Relaxed surfaces of PtPdSe2 (P42/mmc)

Miller indices refer to the conventional cell with roughly a = 7.3 Å, c = 6.5 Å. A slab's termination, or an adsorbate's site, needn't be the most stable one. Unless it was free, the lattice is the bulk crystal's, which may come from another functional.

A (201) slab (12 Pd, 12 Pt and 24 Se atoms), relaxed in RPBE:
48
Lattice="7.5428 0 0 0 14.9962 0 0 0 22.4492" pbc="T T F"
Se 0 2.169 7.241
Se 3.771 2.202 7.247
Se 0 9.697 7.23
Se 3.771 9.727 7.222
Pd 1.888 3.551 8.136
Pd 5.655 3.551 8.136
Pt 0 7.462 8.116
Pd 3.771 7.464 8.07
Pt 1.889 11.071 8.085
Pt 5.653 11.071 8.085
Pt 0 14.955 8.147
Pd 3.771 14.953 8.106
Se 3.771 5.04 8.76
Se 0 5.052 8.771
Se 0 12.526 8.774
Se 3.771 12.513 8.772
Se 3.771 7.9 10.437
Se 0 0.385 10.488
Se 3.771 0.402 10.474
Se 0 7.876 10.456
Pt 1.889 1.807 11.225
Pt 5.654 1.807 11.225
Pt 0 5.563 11.22
Pd 3.771 5.567 11.215
Pd 1.89 9.305 11.225
Pd 5.653 9.305 11.225
Pt 0 13.048 11.23
Pd 3.771 13.044 11.234
Se 0 3.229 11.961
Se 3.771 3.212 11.975
Se 0 10.735 11.993
Se 3.771 10.711 12.013
Se 0 6.084 13.675
Se 3.771 6.098 13.677
Se 0 13.559 13.678
Se 3.771 13.571 13.689
Pd 1.888 0.063 14.314
Pd 5.655 0.063 14.314
Pt 0 3.655 14.302
Pd 3.771 3.658 14.343
Pt 0 11.148 14.333
Pt 1.889 7.54 14.364
Pt 5.653 7.54 14.364
Pd 3.771 11.146 14.379
Se 0 1.446 15.208
Se 3.771 1.413 15.202
Se 0 8.914 15.219
Se 3.771 8.884 15.227

A (201) slab with H added as an adsorbate (1 H, 12 Pd, 12 Pt and 24 Se atoms), relaxed in RPBE with the first 28 atoms held:
49
Lattice="7.5428 0 0 0 14.9962 0 0 0 22.4492" pbc="T T F"
Se 0 2.169 5.991
Se 3.771 2.202 5.997
Se 0 9.697 5.98
Se 3.771 9.727 5.972
Pd 3.771 7.464 6.82
Pt 1.889 11.071 6.835
Pt 5.653 11.071 6.835
Pd 1.888 3.551 6.886
Pd 5.655 3.551 6.886
Pt 0 7.462 6.866
Pt 0 14.955 6.897
Pd 3.771 14.953 6.856
Se 3.771 5.04 7.51
Se 0 5.052 7.521
Se 0 12.526 7.524
Se 3.771 12.513 7.522
Se 0 0.385 9.238
Se 3.771 0.402 9.224
Se 0 7.876 9.206
Se 3.771 7.9 9.187
Pt 1.889 1.807 9.975
Pt 5.654 1.807 9.975
Pt 0 5.563 9.97
Pd 3.771 5.567 9.965
Pd 1.89 9.305 9.975
Pd 5.653 9.305 9.975
Pt 0 13.048 9.98
Pd 3.771 13.044 9.984
Se 0.007 3.227 10.696
Se 3.766 3.212 10.724
Se 7.531 10.735 10.744
Se 3.778 10.712 10.767
Se 0.042 6.077 12.431
Se 3.743 6.089 12.435
Se 7.508 13.552 12.438
Se 3.824 13.563 12.452
Pd 5.661 0.102 13.09
Pt 0.176 3.625 13.124
Pt 1.898 7.585 13.101
Pd 4.077 11.139 13.125
Pt 7.349 11.143 13.086
Pd 3.608 3.638 13.158
H 1.845 3.675 13.179
Pt 5.66 7.471 13.17
Pd 1.896 14.965 13.188
Se 3.818 8.885 13.979
Se 7.512 8.912 13.977
Se 0.049 1.399 14.061
Se 3.742 1.374 14.05

A (201) slab with H added as an adsorbate (1 H, 12 Pd, 12 Pt and 24 Se atoms), relaxed in RPBE with the first 28 atoms held:
49
Lattice="7.5428 0 0 0 14.9962 0 0 0 22.4492" pbc="T T F"
Se 0 2.169 5.991
Se 3.771 2.202 5.997
Se 0 9.697 5.98
Se 3.771 9.727 5.972
Pd 3.771 7.464 6.82
Pt 1.889 11.071 6.835
Pt 5.653 11.071 6.835
Pd 1.888 3.551 6.886
Pd 5.655 3.551 6.886
Pt 0 7.462 6.866
Pt 0 14.955 6.897
Pd 3.771 14.953 6.856
Se 3.771 5.04 7.51
Se 0 5.052 7.521
Se 0 12.526 7.524
Se 3.771 12.513 7.522
Se 0 0.385 9.238
Se 3.771 0.402 9.224
Se 0 7.876 9.206
Se 3.771 7.9 9.187
Pt 1.889 1.807 9.975
Pt 5.654 1.807 9.975
Pt 0 5.563 9.97
Pd 3.771 5.567 9.965
Pd 1.89 9.305 9.975
Pd 5.653 9.305 9.975
Pt 0 13.048 9.98
Pd 3.771 13.044 9.984
Se 0.013 3.228 10.712
Se 3.765 3.21 10.728
Se 3.801 10.734 10.795
Se 7.505 10.753 10.77
H 1.897 8.449 11.569
Se 0.031 6.092 12.416
Se 3.746 6.102 12.428
Se 3.828 13.584 12.442
Se 7.489 13.579 12.431
Pd 5.65 0.153 13.026
Pt 1.898 7.661 13.039
Pd 1.888 0.004 13.133
Pt 0.236 3.667 13.056
Pd 3.438 3.662 13.087
Pt 7.275 11.194 13.111
Pt 5.661 7.498 13.164
Pd 4.154 11.192 13.151
Se 3.72 1.439 13.956
Se 0.05 1.469 13.968
Se 3.854 8.933 13.992
Se 7.478 8.956 13.99

A (201) slab with H added as an adsorbate (1 H, 12 Pd, 12 Pt and 24 Se atoms), relaxed in RPBE with the first 28 atoms held:
49
Lattice="7.5428 0 0 0 14.9962 0 0 0 22.4492" pbc="T T F"
Se 0 2.169 5.991
Se 3.771 2.202 5.997
Se 0 9.697 5.98
Se 3.771 9.727 5.972
Pd 3.771 7.464 6.82
Pt 1.889 11.071 6.835
Pt 5.653 11.071 6.835
Pd 1.888 3.551 6.886
Pd 5.655 3.551 6.886
Pt 0 7.462 6.866
Pt 0 14.955 6.897
Pd 3.771 14.953 6.856
Se 3.771 5.04 7.51
Se 0 5.052 7.521
Se 0 12.526 7.524
Se 3.771 12.513 7.522
Se 0 0.385 9.238
Se 3.771 0.402 9.224
Se 0 7.876 9.206
Se 3.771 7.9 9.187
Pt 1.889 1.807 9.975
Pt 5.654 1.807 9.975
Pt 0 5.563 9.97
Pd 3.771 5.567 9.965
Pd 1.89 9.305 9.975
Pd 5.653 9.305 9.975
Pt 0 13.048 9.98
Pd 3.771 13.044 9.984
Se 3.776 3.211 10.727
Se 0.018 10.739 10.742
Se 7.538 3.221 10.788
Se 3.763 10.713 10.754
Se 3.851 6.123 12.423
Se 7.483 6.076 12.425
Se 0.05 13.592 12.425
Se 3.689 13.607 12.435
Pd 1.87 0.235 12.947
Pt 5.662 7.668 13.029
Pd 5.642 0.036 13.108
Pd 4.246 3.684 13.065
Pt 1.89 7.492 13.128
Pt 0.277 11.182 13.077
Pd 3.357 11.176 13.089
Pt 7.194 3.704 13.29
Se 3.816 1.483 13.921
Se 0.064 8.945 13.942
Se 3.716 8.93 13.929
Se 7.46 1.436 14.09
H 6.914 4.164 14.768

A (201) slab with S added as an adsorbate (12 Pd, 12 Pt, 1 S and 24 Se atoms), relaxed in RPBE with the first 28 atoms held:
49
Lattice="7.5428 0 0 0 14.9962 0 0 0 22.4492" pbc="T T F"
Se 0 2.169 5.991
Se 3.771 2.202 5.997
Se 0 9.697 5.98
Se 3.771 9.727 5.972
Pd 3.771 7.464 6.82
Pt 1.889 11.071 6.835
Pt 5.653 11.071 6.835
Pd 1.888 3.551 6.886
Pd 5.655 3.551 6.886
Pt 0 7.462 6.866
Pt 0 14.955 6.897
Pd 3.771 14.953 6.856
Se 3.771 5.04 7.51
Se 0 5.052 7.521
Se 0 12.526 7.524
Se 3.771 12.513 7.522
Se 0 0.385 9.238
Se 3.771 0.402 9.224
Se 0 7.876 9.206
Se 3.771 7.9 9.187
Pt 1.889 1.807 9.975
Pt 5.654 1.807 9.975
Pt 0 5.563 9.97
Pd 3.771 5.567 9.965
Pd 1.89 9.305 9.975
Pd 5.653 9.305 9.975
Pt 0 13.048 9.98
Pd 3.771 13.044 9.984
Se 3.775 3.2 10.749
Se 7.532 3.23 10.746
Se 0.014 10.732 10.737
Se 3.765 10.705 10.766
Se 3.837 6.031 12.444
Se 7.518 6.02 12.438
Se 0.055 13.526 12.457
Se 3.726 13.532 12.46
Pd 4.096 3.588 13.125
Pt 7.368 3.61 13.143
Pt 5.67 7.547 13.089
Pt 0.229 11.108 13.081
Pd 3.431 11.108 13.127
Pd 1.939 0.067 13.183
Pt 1.905 7.419 13.167
Pd 5.627 14.922 13.268
Se 3.741 8.848 13.953
Se 0.063 8.872 13.957
Se 7.492 1.329 14.077
Se 3.823 1.37 14.073
S 7.282 3.125 15.41

A (201) slab with S added as an adsorbate (12 Pd, 12 Pt, 1 S and 24 Se atoms), relaxed in RPBE with the first 28 atoms held:
49
Lattice="7.5428 0 0 0 14.9962 0 0 0 22.4492" pbc="T T F"
Se 0 2.169 5.991
Se 3.771 2.202 5.997
Se 0 9.697 5.98
Se 3.771 9.727 5.972
Pd 3.771 7.464 6.82
Pt 1.889 11.071 6.835
Pt 5.653 11.071 6.835
Pd 1.888 3.551 6.886
Pd 5.655 3.551 6.886
Pt 0 7.462 6.866
Pt 0 14.955 6.897
Pd 3.771 14.953 6.856
Se 3.771 5.04 7.51
Se 0 5.052 7.521
Se 0 12.526 7.524
Se 3.771 12.513 7.522
Se 0 0.385 9.238
Se 3.771 0.402 9.224
Se 0 7.876 9.206
Se 3.771 7.9 9.187
Pt 1.889 1.807 9.975
Pt 5.654 1.807 9.975
Pt 0 5.563 9.97
Pd 3.771 5.567 9.965
Pd 1.89 9.305 9.975
Pd 5.653 9.305 9.975
Pt 0 13.048 9.98
Pd 3.771 13.044 9.984
Se 7.525 10.738 10.743
Se 3.789 3.203 10.786
Se 7.529 3.223 10.799
Se 3.781 10.714 10.76
Se 0.077 6.108 12.397
Se 3.75 6.116 12.406
Se 3.818 13.588 12.444
Se 7.475 13.577 12.419
Pd 5.635 0.192 12.954
Pd 1.868 0.021 13.092
Pt 1.922 7.643 13.053
Pd 4.174 11.166 13.102
Pt 7.288 11.171 13.08
Pd 3.413 3.677 13.246
Pt 5.681 7.475 13.17
Pt 0.422 3.678 13.252
Se 0.026 1.41 14.035
Se 3.854 8.919 13.953
Se 7.521 8.938 13.955
Se 3.721 1.375 14.061
S 1.874 4.478 14.749

A (201) slab with S added as an adsorbate (12 Pd, 12 Pt, 1 S and 24 Se atoms), relaxed in RPBE with the first 28 atoms held:
49
Lattice="7.5428 0 0 0 14.9962 0 0 0 22.4492" pbc="T T F"
Se 0 2.169 5.991
Se 3.771 2.202 5.997
Se 0 9.697 5.98
Se 3.771 9.727 5.972
Pd 3.771 7.464 6.82
Pt 1.889 11.071 6.835
Pt 5.653 11.071 6.835
Pd 1.888 3.551 6.886
Pd 5.655 3.551 6.886
Pt 0 7.462 6.866
Pt 0 14.955 6.897
Pd 3.771 14.953 6.856
Se 3.771 5.04 7.51
Se 0 5.052 7.521
Se 0 12.526 7.524
Se 3.771 12.513 7.522
Se 0 0.385 9.238
Se 3.771 0.402 9.224
Se 0 7.876 9.206
Se 3.771 7.9 9.187
Pt 1.889 1.807 9.975
Pt 5.654 1.807 9.975
Pt 0 5.563 9.97
Pd 3.771 5.567 9.965
Pd 1.89 9.305 9.975
Pd 5.653 9.305 9.975
Pt 0 13.048 9.98
Pd 3.771 13.044 9.984
Se 0 3.218 10.723
Se 3.771 3.215 10.746
Se 7.541 10.73 10.747
Se 3.772 10.707 10.763
Se 0.004 6.026 12.442
Se 7.54 13.528 12.444
Se 3.77 6.031 12.451
Se 3.778 13.538 12.478
Pt 0.013 3.591 13.074
Pt 1.895 7.488 13.137
Pt 5.65 7.479 13.143
Pd 3.806 11.108 13.136
Pt 7.519 11.12 13.096
Pd 3.762 3.575 13.162
Pd 5.698 14.99 13.246
Pd 1.848 14.979 13.255
Se 3.776 8.84 13.978
Se 7.54 8.874 13.959
Se 3.771 1.306 14.092
Se 0.004 1.407 14.079
S 3.767 3.033 15.453

A (201) slab (12 Pd, 12 Pt and 24 Se atoms), relaxed in RPBE with the first 28 atoms held:
48
Lattice="7.5428 0 0 0 14.9962 0 0 0 22.4492" pbc="T T F"
Se 0 2.169 5.991
Se 3.771 2.202 5.997
Se 0 9.697 5.98
Se 3.771 9.727 5.972
Pd 3.771 7.464 6.82
Pt 1.889 11.071 6.835
Pt 5.653 11.071 6.835
Pd 1.888 3.551 6.886
Pd 5.655 3.551 6.886
Pt 0 7.462 6.866
Pt 0 14.955 6.897
Pd 3.771 14.953 6.856
Se 3.771 5.04 7.51
Se 0 5.052 7.521
Se 0 12.526 7.524
Se 3.771 12.513 7.522
Se 0 0.385 9.238
Se 3.771 0.402 9.224
Se 0 7.876 9.206
Se 3.771 7.9 9.187
Pt 1.889 1.807 9.975
Pt 5.654 1.807 9.975
Pt 0 5.563 9.97
Pd 3.771 5.567 9.965
Pd 1.89 9.305 9.975
Pd 5.653 9.305 9.975
Pt 0 13.048 9.98
Pd 3.771 13.044 9.984
Se 0.012 3.229 10.711
Se 3.766 3.21 10.728
Se 7.527 10.736 10.742
Se 3.778 10.712 10.765
Se 0.037 6.073 12.429
Se 3.718 6.086 12.432
Se 7.493 13.548 12.435
Se 3.825 13.556 12.45
Pd 5.65 0.123 13.033
Pt 0.199 3.64 13.056
Pd 3.469 3.642 13.089
Pt 5.648 7.468 13.15
Pt 1.886 7.6 13.075
Pd 4.112 11.133 13.119
Pt 7.306 11.138 13.083
Pd 1.888 14.982 13.128
Se 0.046 1.44 13.971
Se 3.721 1.412 13.959
Se 3.816 8.882 13.968
Se 7.489 8.907 13.967
